Relaxed surfaces of V2RuPd (P4/nmm)

Miller indices refer to the conventional cell with roughly a = 2.9 Å, c = 12.9 Å. A slab's termination, or an adsorbate's site, needn't be the most stable one. Unless it was free, the lattice is the bulk crystal's, which may come from another functional.

A (001) slab (8 Pd, 8 Ru and 16 V atoms), relaxed in r2SCAN with the first 16 atoms held:
32
Lattice="4.0777 0 0 0 8.1467 0 0 0 25.9605" pbc="T T F"
Ru 3.058 -0.001 10.725
Ru 1.019 2.037 10.725
Ru 3.058 4.073 10.725
Ru 1.019 6.111 10.725
V 1.019 0.002 12.197
V 3.058 2.035 12.197
V 1.019 4.075 12.197
V 3.058 6.108 12.197
V 3.058 0.002 13.763
V 1.019 2.035 13.763
V 3.058 4.075 13.763
V 1.019 6.108 13.763
Ru 1.019 -0.001 15.235
Ru 3.058 2.037 15.235
Ru 1.019 4.073 15.235
Ru 3.058 6.111 15.235
Pd 1.019 2.053 7.271
Pd 3.058 4.057 7.271
Pd 1.019 6.126 7.271
Pd 3.058 8.131 7.271
V 1.019 0.042 8.954
V 3.058 1.995 8.954
V 1.019 4.115 8.954
V 3.058 6.068 8.954
V 3.058 0.042 17.006
V 1.019 1.995 17.006
V 3.058 4.115 17.006
V 1.019 6.068 17.006
Pd 3.058 2.053 18.69
Pd 1.019 4.057 18.69
Pd 3.058 6.126 18.69
Pd 1.019 8.131 18.69
